Relaxed structures: GaAs/In0.1875Al0.25Ga0.5625As0.4375P0.5625 on GaAs(001)

Each layer is strained to the substrate's lattice, and an alloy is one quasirandom cell.

Bulk In0.1875Al0.25Ga0.5625As0.4375P0.5625, strained in its (001) plane (4 Al, 7 As, 9 Ga, 3 In and 9 P atoms), relaxed in r2SCAN+rVV10:
32
Lattice="7.9917 0 0 0 7.9917 0 0 0 11.153" pbc="T T T"
Ga 7.902 7.985 0.642
Ga 4.079 0.044 0.692
Al 4.042 3.946 0.738
In 7.951 4.002 0.684
As 1.977 0.106 1.98
P 2.083 3.877 2.065
P 6.008 7.99 2.093
P 5.914 3.994 2.18
Ga 5.984 6.01 3.423
Al 1.959 2.017 3.512
Al 6.025 1.983 3.469
In 2.018 5.972 3.468
As 4.012 1.992 4.886
P 7.966 2.005 4.866
As 7.874 5.991 4.927
As 4.126 5.994 4.957
Ga 4.072 0.007 6.311
Ga 7.911 0.055 6.264
Ga 7.904 3.945 6.277
Al 4.076 3.984 6.328
As 1.98 4.074 7.608
As 1.991 7.924 7.58
P 5.995 0.029 7.689
P 6.007 3.969 7.717
Ga 6.025 6.008 9.006
In 2.022 1.985 9.137
Ga 5.988 1.987 9.055
Ga 1.957 6.019 9.077
P 7.867 1.908 10.445
P 7.965 6.08 10.381
P 4.138 2.008 10.527
As 4.014 5.985 10.464

A superlattice of the two layers (7 Al, 35 As, 36 Ga, 5 In and 13 P atoms), relaxed in r2SCAN:
96
Lattice="7.9917 0 0 0 7.9917 0 0 0 33.6846" pbc="T T T"
Ga 7.984 0.063 0.7
Ga 7.972 3.932 0.707
Ga 4.011 0.03 0.776
Ga 4.022 3.961 0.75
As 1.983 0.013 2.132
As 1.99 3.981 2.117
As 6.015 0.03 2.16
As 6.008 3.963 2.163
Ga 1.987 5.99 3.524
Ga 6.008 5.994 3.534
Ga 1.996 2 3.555
Ga 6.001 1.996 3.593
As 3.995 5.994 4.935
As 0.011 1.998 4.98
As 3.989 1.997 4.972
As 0.004 5.992 4.956
Ga 0.004 4 6.372
Ga 3.994 4.003 6.367
Ga 0.004 7.987 6.374
Ga 3.994 7.984 6.369
As 1.998 3.999 7.779
As 5.996 3.998 7.776
As 1.999 7.987 7.784
As 5.995 7.988 7.781
Ga 1.996 2 9.188
Ga 5.997 2.001 9.189
Ga 1.996 5.991 9.189
Ga 5.997 5.99 9.191
As 0.002 1.999 10.613
As 3.995 2.006 10.593
As 0.004 5.991 10.606
As 3.993 5.985 10.588
Ga 0.007 4.001 12.029
Ga 3.989 3.999 12.014
Ga 0.002 7.985 12.023
Ga 3.995 7.987 11.979
As 5.987 4.008 13.42
As 2.024 7.985 13.41
As 5.969 7.977 13.4
As 2.005 4 13.452
Ga 2.025 1.976 14.837
Ga 5.974 1.989 14.788
Ga 5.962 6.001 14.845
Ga 2.029 6.014 14.857
As 7.971 1.912 16.16
As 7.985 6.073 16.206
As 4.026 2.013 16.257
As 4.002 5.982 16.326
Ga 4.051 0.033 17.689
Ga 7.93 0.016 17.667
Al 4.01 3.963 17.744
In 7.979 3.973 17.708
As 1.984 0.108 19.019
P 6 0.02 19.074
P 2.087 3.879 19.108
P 5.907 3.979 19.16
Ga 5.983 6.012 20.397
Al 1.965 2.018 20.54
Al 6.013 1.986 20.472
In 2.015 5.976 20.499
As 4.015 1.993 21.903
P 7.957 2.004 21.867
As 7.858 5.991 21.925
As 4.138 5.995 21.956
Ga 4.072 0.003 23.314
Ga 7.902 0.054 23.262
Ga 7.894 3.945 23.274
Al 4.076 3.989 23.33
As 1.975 4.076 24.601
As 1.987 7.924 24.577
P 5.992 0.028 24.689
P 6.003 3.97 24.714
Ga 5.987 1.988 26.045
Ga 6.023 6.007 25.999
In 2.021 1.987 26.134
Ga 1.953 6.018 26.071
P 7.861 1.912 27.437
P 7.96 6.08 27.372
P 4.143 2.01 27.517
As 4.016 5.984 27.451
Ga 4.087 0.044 28.828
In 7.94 4.006 28.829
Ga 7.893 7.985 28.78
Al 4.05 3.949 28.878
As 1.978 0.107 30.093
P 2.084 3.878 30.181
P 6.007 7.984 30.244
P 5.91 4.002 30.338
Al 1.96 2.017 31.614
Al 6.03 1.982 31.608
In 2.023 5.975 31.57
Ga 5.979 6.014 31.6
As 3.998 1.978 32.992
P 7.989 2.001 32.977
As 4.087 6.006 33.111
As 7.911 5.99 33.065
